Relaxed structures: R-3m HgIn(01-12) on Fm-3m Cu(100)

2 cells of HgIn(01-12) on 6 of Cu(100), with [01-1-1] along [011]; the film is strained by +4.8% and +3.2% in the plane and −4.2% along its normal. The learned potential PET-MAD placed the film on the substrate, for up to three pairs of terminations. DFT then relaxed up to 6 Å on each side of the interface, with the rest of the substrate held and the rest of the film rigid, and the same atoms of each slab alone.

The interface (42 Cu, 10 Hg and 10 In atoms), relaxed in r2SCAN+rVV10:
62
Lattice="5.0479 0 0 0 7.5718 0 0 0 38.4" pbc="T T F"
Cu 0 2.523 7.511
Cu 2.524 2.523 7.511
Cu 0 5.047 7.511
Cu 2.524 5.047 7.511
Cu 0 7.57 7.511
Cu 2.524 7.57 7.511
Cu 1.261 1.261 9.229
Cu 3.785 1.261 9.229
Cu 1.261 3.784 9.229
Cu 3.785 3.784 9.229
Cu 1.261 6.308 9.229
Cu 3.785 6.308 9.229
Cu 0.001 0.001 11.007
Cu 2.525 0.001 11.007
Cu 0.001 2.525 11.007
Cu 2.525 2.525 11.007
Cu 0.001 5.049 11.007
Cu 2.525 5.049 11.007
Cu 1.262 1.262 12.76
Cu 3.786 1.262 12.76
Cu 1.262 3.786 12.76
Cu 3.786 3.786 12.76
Cu 1.262 6.31 12.76
Cu 3.786 6.31 12.76
Cu 0.001 0.002 14.545
Cu 2.521 0.002 14.544
Cu 0 2.518 14.546
Cu 2.523 2.517 14.545
Cu 0 5.053 14.544
Cu 2.522 5.054 14.545
Cu 3.784 1.249 16.339
Cu 1.26 1.254 16.34
Cu 1.261 3.787 16.309
Cu 3.785 3.786 16.311
Cu 1.26 6.321 16.337
Cu 3.785 6.324 16.335
Cu 0.003 0.004 18.149
Cu 2.527 2.534 18.076
Cu 5.043 2.532 18.082
Cu 2.527 5.043 18.083
Cu 5.042 5.041 18.074
Cu 2.506 7.57 18.149
Hg 3.76 3.801 20.177
In 1.244 5.872 20.246
In 1.271 1.778 20.277
Hg 3.754 0.039 20.479
In 4.932 3.114 22.82
Hg 2.438 4.942 22.816
Hg 2.381 1.249 22.945
In 5.017 6.792 22.944
In 3.711 1.786 25.485
Hg 1.187 3.679 25.485
In 3.711 5.572 25.485
Hg 1.187 7.465 25.485
Hg 0.115 1.777 28.114
In 2.671 3.677 28.067
Hg 0.115 5.563 28.114
In 2.671 7.463 28.067
In 1.845 1.81 30.648
In 1.845 5.596 30.648
Hg 4.392 3.696 30.914
Hg 4.392 7.482 30.914

The strained slab of R-3m HgIn(01-12) alone (10 Hg and 10 In atoms), relaxed in r2SCAN+rVV10:
20
Lattice="5.0479 0 0 0 7.5718 0 0 0 24" pbc="T T F"
Hg 2.74 3.136 6.634
Hg 2.74 6.922 6.635
In 0.235 1.35 6.945
In 0.235 5.136 6.944
Hg 2.063 1.299 9.474
In 4.571 3.269 9.506
Hg 2.063 5.085 9.474
In 4.57 7.055 9.507
In 3.538 1.723 12.055
Hg 1.014 3.616 12.055
In 3.538 5.509 12.055
Hg 1.014 7.402 12.055
In 2.498 3.614 14.636
In 2.498 7.4 14.636
Hg 4.99 1.714 14.683
Hg 4.99 5.5 14.683
In 1.672 1.747 17.217
In 1.672 5.533 17.217
Hg 4.219 3.633 17.484
Hg 4.219 7.419 17.484
